Relaxed structures from a DFT study of Zr on W's site at the top of the slip by 1/2[1-11] on (110) in W (Im-3m)

They can include metastable forms and reference structures, such as a clean host or a free molecule. Learned potentials proposed many of the starting structures, and made any amorphous part.

A guest at one site (W119Zr), relaxed in r2SCAN with the slip held:
120
Lattice="7.3183 -5.1748 0 1.8296 10.3497 0 0.4574 -1.2937 22.5901" pbc="T T T"
W 5.489 -3.881 1.025
W 1.829 -1.293 1.025
W 4.574 -1.294 1.025
W 7.318 -1.294 1.024
W 0.915 1.294 1.026
W 3.66 1.294 1.025
W 6.404 1.293 1.026
W 2.744 3.881 1.024
W 5.488 3.881 1.024
W 8.233 3.881 1.023
W 1.83 6.468 1.023
W 4.574 6.468 1.026
W 7.32 -5.174 3.267
W 3.659 -2.587 3.263
W 6.403 -2.588 3.264
W 2.745 0 3.265
W 5.489 0 3.263
W 8.234 -0.001 3.266
W 1.828 2.587 3.266
W 4.572 2.588 3.266
W 7.318 2.588 3.262
W 3.66 5.175 3.263
W 6.406 5.174 3.266
W 2.743 7.764 3.265
W 5.489 -3.879 5.499
W 1.835 -1.296 5.499
W 4.574 -1.294 5.501
W 7.314 -1.292 5.499
W 0.915 1.294 5.499
W 3.659 1.291 5.499
W 6.402 1.295 5.497
W 2.741 3.878 5.505
W 5.489 3.881 5.502
W 8.237 3.884 5.506
W 1.829 6.468 5.497
W 4.575 6.467 5.497
W 7.312 -5.192 7.721
W 3.668 -2.592 7.723
W 6.406 -2.589 7.744
W 2.741 0.002 7.744
W 5.48 0.005 7.723
W 8.227 0.01 7.727
W 1.836 2.604 7.721
W 4.574 2.588 7.731
W 7.317 2.582 7.728
W 3.661 5.18 7.728
W 6.404 5.174 7.73
W 2.751 7.753 7.728
W 5.433 -3.892 10.018
W 1.855 -1.398 9.967
W 4.573 -1.293 9.967
W 7.293 -1.19 9.966
W 3.715 1.304 10.018
W 6.397 1.316 9.978
W 2.748 3.91 9.971
W 5.489 3.88 9.968
W 8.23 3.854 9.971
W 4.58 6.445 9.978
W 1.831 6.467 9.991
Zr 0.916 1.296 10.076
W 3.196 -1.268 12.408
W 5.952 -1.318 12.408
W 5.054 1.289 12.447
W 7.776 1.285 12.423
W 1.383 3.86 12.411
W 4.122 3.879 12.41
W 6.854 3.884 12.409
W 3.201 6.477 12.421
W 5.924 6.475 12.446
W 2.276 9.075 12.412
W 6.825 -3.894 12.512
W 2.323 1.305 12.51
W 5.02 -2.576 14.678
W 7.772 -2.58 14.688
W 1.376 -0.007 14.689
W 4.127 -0.011 14.678
W 6.87 -0.007 14.666
W 3.204 2.592 14.675
W 5.949 2.589 14.668
W 8.688 2.588 14.663
W 2.289 5.173 14.664
W 5.028 5.173 14.668
W 7.774 5.17 14.675
W 4.108 7.769 14.667
W 6.858 -3.88 16.906
W 3.202 -1.294 16.908
W 5.947 -1.293 16.908
W 2.29 1.293 16.906
W 5.033 1.293 16.901
W 7.777 1.293 16.899
W 1.376 3.882 16.904
W 4.118 3.882 16.904
W 6.86 3.88 16.904
W 3.2 6.469 16.899
W 5.944 6.469 16.901
W 2.284 9.056 16.904
W 5.031 -2.588 19.141
W 7.777 -2.587 19.14
W 1.371 0 19.14
W 4.116 0 19.141
W 6.861 0.001 19.138
W 3.203 2.588 19.141
W 5.948 2.587 19.14
W 8.691 2.586 19.14
W 2.287 5.176 19.14
W 5.03 5.175 19.14
W 7.775 5.175 19.14
W 4.116 7.761 19.139
W 6.861 -3.881 21.38
W 3.201 -1.294 21.379
W 5.946 -1.293 21.379
W 2.287 1.294 21.38
W 5.032 1.294 21.38
W 7.776 1.294 21.379
W 1.372 3.881 21.379
W 4.117 3.881 21.379
W 6.86 3.881 21.378
W 3.203 6.468 21.38
W 5.946 6.469 21.38
W 2.287 9.056 21.379

A guest at one site (W119Zr), relaxed in r2SCAN with the slip held:
120
Lattice="7.3183 -5.1748 0 1.8296 10.3497 0 0.4574 -1.2937 22.5901" pbc="T T T"
W 5.488 -3.881 1.021
W 1.83 -1.294 1.021
W 4.574 -1.294 1.02
W 7.32 -1.295 1.024
W 0.915 1.293 1.022
W 3.658 1.295 1.024
W 6.403 1.293 1.021
W 2.745 3.882 1.021
W 5.49 3.88 1.024
W 8.233 3.882 1.022
W 1.828 6.47 1.024
W 4.574 6.468 1.02
W 7.318 -5.175 3.257
W 3.659 -2.587 3.259
W 6.4 -2.584 3.257
W 2.748 -0.003 3.258
W 5.49 0.001 3.262
W 8.233 0 3.265
W 1.829 2.586 3.269
W 4.574 2.587 3.265
W 7.319 2.589 3.269
W 3.658 5.174 3.262
W 6.4 5.177 3.258
W 2.747 7.759 3.257
W 5.482 -3.877 5.497
W 1.836 -1.298 5.497
W 4.574 -1.296 5.493
W 7.316 -1.288 5.502
W 0.929 1.314 5.47
W 3.666 1.293 5.501
W 6.399 1.286 5.503
W 2.749 3.888 5.502
W 5.481 3.882 5.5
W 8.219 3.861 5.471
W 1.832 6.463 5.502
W 4.574 6.471 5.493
W 3.659 -2.587 7.746
W 6.389 -2.549 7.745
W 2.786 -0.001 7.742
W 5.484 -0.006 7.74
W 8.233 0 7.741
W 1.84 2.6 7.74
W 4.574 2.588 7.739
W 7.308 2.575 7.74
W 3.664 5.181 7.741
W 6.362 5.176 7.742
W 2.759 7.724 7.747
Zr 7.318 -5.175 7.752
W 5.484 -3.875 10.005
W 1.835 -1.301 10.007
W 4.577 -1.297 10.002
W 7.32 -1.291 9.987
W 0.936 1.308 10.043
W 3.671 1.291 9.988
W 6.397 1.291 9.983
W 2.751 3.884 9.984
W 5.477 3.884 9.989
W 8.212 3.869 10.043
W 1.826 6.465 9.987
W 4.571 6.471 10.003
W 6.851 -3.89 12.45
W 3.203 -1.293 12.438
W 5.945 -1.294 12.429
W 2.286 1.298 12.435
W 5.032 1.292 12.422
W 7.778 1.294 12.42
W 1.369 3.881 12.42
W 4.116 3.883 12.423
W 6.862 3.876 12.436
W 3.203 6.47 12.428
W 5.946 6.468 12.439
W 2.296 9.064 12.451
W 5.031 -2.587 14.673
W 7.776 -2.587 14.671
W 1.374 0 14.676
W 4.117 0 14.668
W 6.862 0 14.666
W 3.202 2.588 14.666
W 5.946 2.587 14.667
W 8.691 2.587 14.67
W 2.286 5.175 14.666
W 5.03 5.175 14.667
W 7.775 5.175 14.676
W 4.117 7.762 14.673
W 6.861 -3.881 16.902
W 3.202 -1.294 16.901
W 5.947 -1.293 16.901
W 2.288 1.295 16.901
W 5.032 1.294 16.899
W 7.775 1.293 16.9
W 1.373 3.881 16.899
W 4.116 3.881 16.9
W 6.859 3.88 16.901
W 3.201 6.467 16.9
W 5.945 6.469 16.902
W 2.287 9.056 16.903
W 5.032 -2.587 19.137
W 7.776 -2.586 19.137
W 1.372 0 19.137
W 4.118 0 19.137
W 6.861 0 19.135
W 3.202 2.587 19.136
W 5.946 2.587 19.137
W 8.69 2.587 19.137
W 2.287 5.174 19.137
W 5.031 5.174 19.137
W 7.776 5.175 19.138
W 4.116 7.762 19.137
W 6.861 -3.881 21.376
W 3.202 -1.293 21.376
W 5.947 -1.294 21.378
W 2.288 1.294 21.376
W 5.031 1.294 21.375
W 7.776 1.294 21.376
W 1.372 3.881 21.375
W 4.116 3.881 21.378
W 6.861 3.881 21.376
W 3.201 6.469 21.376
W 5.946 6.469 21.376
W 2.287 9.056 21.377

A guest at one site (W119Zr), relaxed in r2SCAN with the slip held:
120
Lattice="7.3183 -5.1748 0 1.8296 10.3497 0 0.4574 -1.2937 22.5901" pbc="T T T"
W 5.485 -3.879 1.015
W 1.833 -1.297 1.016
W 4.574 -1.294 1.015
W 7.315 -1.291 1.015
W 0.915 1.294 1.015
W 3.663 1.292 1.015
W 6.405 1.295 1.02
W 2.744 3.88 1.026
W 5.489 3.881 1.023
W 8.234 3.883 1.026
W 1.829 6.469 1.024
W 4.573 6.467 1.02
W 7.303 -5.195 3.233
W 1.844 2.608 3.233
W 3.66 -2.586 3.256
W 6.397 -2.583 3.258
W 2.75 -0.004 3.258
W 5.488 -0.001 3.255
W 8.231 0.006 3.265
W 4.581 2.588 3.265
W 7.313 2.58 3.267
W 3.665 5.182 3.267
W 6.396 5.175 3.265
W 2.746 7.756 3.265
W 5.446 -3.879 5.51
W 1.845 -1.332 5.511
W 4.574 -1.294 5.511
W 7.303 -1.256 5.511
Zr 0.915 1.294 5.514
W 3.702 1.291 5.51
W 6.399 1.287 5.509
W 2.754 3.893 5.51
W 5.489 3.881 5.509
W 8.224 3.869 5.51
W 1.829 6.468 5.51
W 4.579 6.475 5.509
W 8.23 0.006 7.75
W 4.583 2.586 7.75
W 7.313 2.58 7.747
W 3.665 5.182 7.747
W 6.395 5.176 7.75
W 7.302 -5.194 7.787
W 3.658 -2.585 7.761
W 6.397 -2.583 7.761
W 2.751 -0.004 7.761
W 5.49 -0.002 7.761
W 1.846 2.606 7.787
W 2.748 7.756 7.75
W 5.481 -3.876 10.005
W 1.831 -1.295 10.002
W 4.574 -1.294 10
W 7.317 -1.293 10.001
W 0.914 1.294 10.007
W 3.666 1.288 10.005
W 6.407 1.293 9.994
W 2.742 3.881 9.979
W 5.489 3.881 9.985
W 8.235 3.882 9.978
W 1.829 6.469 9.988
W 4.571 6.468 9.995
W 6.862 -3.881 12.435
W 3.204 -1.292 12.433
W 5.944 -1.296 12.433
W 2.287 1.294 12.434
W 5.032 1.294 12.431
W 7.775 1.294 12.425
W 1.372 3.882 12.423
W 4.116 3.878 12.419
W 6.861 3.884 12.419
W 3.202 6.469 12.425
W 5.946 6.467 12.431
W 2.287 9.056 12.423
W 5.031 -2.587 14.669
W 7.776 -2.587 14.668
W 1.372 0 14.668
W 4.117 0 14.669
W 6.862 -0.001 14.666
W 3.202 2.589 14.666
W 5.946 2.588 14.663
W 8.69 2.588 14.664
W 2.288 5.174 14.664
W 5.031 5.175 14.664
W 7.776 5.174 14.665
W 4.115 7.763 14.665
W 6.861 -3.881 16.898
W 3.201 -1.294 16.898
W 5.946 -1.293 16.898
W 2.287 1.294 16.898
W 5.032 1.294 16.897
W 7.776 1.294 16.895
W 1.372 3.882 16.897
W 4.117 3.881 16.895
W 6.86 3.881 16.897
W 3.202 6.468 16.897
W 5.945 6.468 16.897
W 2.286 9.056 16.897
W 5.031 -2.587 19.133
W 7.776 -2.587 19.133
W 1.372 0 19.134
W 4.116 0 19.133
W 6.861 0 19.135
W 3.202 2.588 19.134
W 5.946 2.587 19.132
W 8.69 2.588 19.133
W 2.287 5.175 19.132
W 5.031 5.175 19.135
W 7.776 5.174 19.133
W 4.116 7.762 19.133
W 6.861 -3.881 21.373
W 3.202 -1.294 21.372
W 5.946 -1.294 21.371
W 2.287 1.294 21.374
W 5.03 1.295 21.376
W 7.776 1.293 21.373
W 1.374 3.88 21.376
W 4.117 3.882 21.373
W 6.862 3.88 21.375
W 3.2 6.469 21.376
W 5.946 6.469 21.371
W 2.286 9.056 21.375

A guest at one site (W119Zr), relaxed in r2SCAN with the slip held:
120
Lattice="7.3183 -5.1748 0 1.8296 10.3497 0 0.4574 -1.2937 22.5901" pbc="T T T"
W 5.482 -3.877 1.014
W 1.836 -1.299 1.015
W 4.574 -1.295 1.012
W 7.316 -1.287 1.022
W 0.929 1.314 0.99
W 3.666 1.294 1.021
W 6.398 1.287 1.024
W 2.75 3.888 1.024
W 5.482 3.881 1.021
W 8.219 3.861 0.99
W 1.831 6.462 1.022
W 4.574 6.47 1.012
Zr 7.318 -5.175 3.271
W 3.659 -2.587 3.271
W 6.388 -2.548 3.271
W 2.787 -0.002 3.271
W 5.484 -0.006 3.272
W 8.233 0 3.271
W 1.839 2.599 3.272
W 4.574 2.587 3.272
W 7.309 2.575 3.272
W 3.664 5.181 3.272
W 6.361 5.177 3.27
W 2.761 7.723 3.271
W 5.482 -3.877 5.524
W 1.836 -1.297 5.524
W 4.574 -1.295 5.526
W 7.316 -1.287 5.517
W 0.931 1.315 5.549
W 3.667 1.294 5.517
W 6.398 1.287 5.515
W 2.75 3.888 5.515
W 5.482 3.881 5.517
W 8.217 3.861 5.549
W 1.831 6.462 5.517
W 4.574 6.47 5.526
W 8.233 0 7.749
W 1.829 2.587 7.747
W 4.574 2.587 7.749
W 7.319 2.588 7.747
W 7.318 -5.175 7.759
W 3.659 -2.587 7.759
W 6.401 -2.584 7.759
W 2.749 -0.003 7.758
W 5.489 0.001 7.753
W 3.659 5.174 7.753
W 6.399 5.178 7.758
W 2.747 7.759 7.758
W 5.488 -3.881 9.993
W 1.829 -1.294 9.993
W 4.575 -1.294 9.996
W 7.32 -1.294 9.988
W 0.915 1.295 9.991
W 3.658 1.297 9.99
W 6.403 1.293 9.993
W 2.745 3.882 9.993
W 5.49 3.877 9.989
W 8.232 3.88 9.99
W 1.828 6.469 9.989
W 4.573 6.468 9.995
W 6.862 -3.881 12.424
W 3.201 -1.295 12.426
W 5.947 -1.293 12.424
W 2.288 1.292 12.425
W 5.031 1.293 12.425
W 7.775 1.295 12.426
W 1.372 3.88 12.424
W 4.116 3.882 12.424
W 6.86 3.883 12.424
W 3.201 6.468 12.424
W 5.946 6.47 12.426
W 2.287 9.056 12.425
W 5.032 -2.587 14.663
W 7.776 -2.587 14.663
W 1.372 0 14.663
W 4.117 0 14.663
W 6.861 0 14.662
W 3.202 2.587 14.662
W 5.945 2.588 14.663
W 8.69 2.588 14.663
W 2.287 5.175 14.663
W 5.031 5.175 14.663
W 7.776 5.175 14.663
W 4.116 7.762 14.664
W 6.861 -3.881 16.894
W 3.202 -1.293 16.894
W 5.946 -1.294 16.895
W 2.287 1.294 16.894
W 5.032 1.293 16.893
W 7.776 1.294 16.894
W 1.372 3.881 16.893
W 4.116 3.881 16.895
W 6.861 3.881 16.894
W 3.201 6.469 16.894
W 5.946 6.469 16.894
W 2.287 9.056 16.894
W 5.031 -2.587 19.128
W 7.777 -2.588 19.132
W 1.372 0 19.132
W 4.115 0.001 19.132
W 6.861 0 19.13
W 3.202 2.588 19.13
W 5.947 2.586 19.132
W 8.691 2.587 19.131
W 2.286 5.176 19.132
W 5.031 5.174 19.128
W 7.775 5.175 19.129
W 4.117 7.762 19.129
W 6.857 -3.878 21.366
W 3.206 -1.296 21.367
W 5.947 -1.293 21.371
W 2.286 1.293 21.377
W 5.031 1.294 21.375
W 7.776 1.295 21.377
W 1.372 3.881 21.375
W 4.116 3.88 21.371
W 6.857 3.883 21.366
W 3.205 6.465 21.366
W 5.946 6.469 21.366
W 2.287 9.056 21.365

A guest at one site (W119Zr), relaxed in r2SCAN with the slip held:
120
Lattice="7.3183 -5.1748 0 1.8296 10.3497 0 0.4574 -1.2937 22.5901" pbc="T T T"
W 5.446 -3.879 1.027
W 1.845 -1.332 1.028
W 4.574 -1.294 1.028
W 7.302 -1.255 1.028
Zr 0.915 1.294 1.028
W 3.702 1.292 1.027
W 6.399 1.287 1.028
W 2.754 3.894 1.028
W 5.489 3.881 1.028
W 8.224 3.869 1.028
W 1.83 6.469 1.028
W 4.579 6.475 1.028
W 7.303 -5.195 3.309
W 3.659 -2.586 3.287
W 6.397 -2.583 3.285
W 2.751 -0.004 3.285
W 5.489 -0.001 3.287
W 8.231 0.007 3.277
W 1.845 2.608 3.309
W 4.581 2.588 3.277
W 7.313 2.58 3.276
W 3.664 5.182 3.276
W 6.397 5.174 3.277
W 2.746 7.756 3.277
W 5.485 -3.879 5.523
W 1.832 -1.297 5.524
W 4.574 -1.294 5.524
W 7.316 -1.291 5.524
W 0.915 1.294 5.524
W 3.663 1.292 5.523
W 6.404 1.295 5.519
W 2.743 3.88 5.512
W 5.489 3.881 5.515
W 8.234 3.882 5.512
W 1.83 6.468 5.515
W 4.573 6.467 5.519
W 8.235 -0.001 7.748
W 4.573 2.589 7.748
W 6.405 5.173 7.748
W 2.743 7.762 7.748
W 7.318 -5.175 7.75
W 3.659 -2.588 7.753
W 6.403 -2.587 7.753
W 2.745 0 7.752
W 5.489 0 7.753
W 1.83 2.588 7.751
W 7.318 2.587 7.751
W 3.659 5.175 7.751
W 5.489 -3.882 9.989
W 1.829 -1.294 9.99
W 4.574 -1.294 9.99
W 7.319 -1.292 9.989
W 0.914 1.293 9.989
W 3.659 1.295 9.99
W 6.403 1.295 9.986
W 2.745 3.881 9.99
W 5.489 3.881 9.991
W 8.232 3.88 9.99
W 1.83 6.469 9.991
W 4.574 6.467 9.987
W 6.861 -3.88 12.422
W 3.202 -1.294 12.422
W 5.946 -1.293 12.422
W 2.287 1.294 12.422
W 5.032 1.294 12.422
W 7.776 1.292 12.421
W 1.372 3.881 12.423
W 4.116 3.882 12.422
W 6.861 3.881 12.424
W 3.201 6.469 12.423
W 5.945 6.468 12.421
W 2.286 9.056 12.423
W 5.031 -2.588 14.66
W 7.776 -2.587 14.66
W 1.372 0 14.66
W 4.116 0.001 14.66
W 6.861 0 14.662
W 3.201 2.588 14.66
W 5.946 2.587 14.658
W 8.69 2.587 14.661
W 2.287 5.175 14.659
W 5.031 5.175 14.662
W 7.776 5.174 14.659
W 4.116 7.762 14.66
W 6.861 -3.881 16.89
W 3.202 -1.294 16.89
W 5.946 -1.293 16.889
W 2.287 1.293 16.892
W 5.03 1.295 16.893
W 7.775 1.293 16.891
W 1.373 3.88 16.893
W 4.117 3.881 16.891
W 6.862 3.88 16.893
W 3.2 6.469 16.893
W 5.946 6.468 16.889
W 2.287 9.056 16.892
W 5.032 -2.587 19.123
W 7.772 -2.584 19.124
W 1.372 0 19.123
W 4.121 -0.002 19.124
W 6.862 0.002 19.129
W 3.2 2.586 19.134
W 5.946 2.587 19.132
W 8.692 2.589 19.134
W 2.287 5.175 19.132
W 5.03 5.173 19.129
W 7.772 5.177 19.124
W 4.12 7.759 19.123
W 2.302 1.314 21.341
W 2.272 9.035 21.34
W 6.855 -3.876 21.365
W 3.208 -1.298 21.365
W 5.946 -1.295 21.363
W 5.038 1.294 21.373
W 7.77 1.286 21.375
W 1.371 3.888 21.373
W 4.122 3.889 21.375
W 6.854 3.881 21.373
W 3.204 6.462 21.373
W 5.947 6.47 21.364
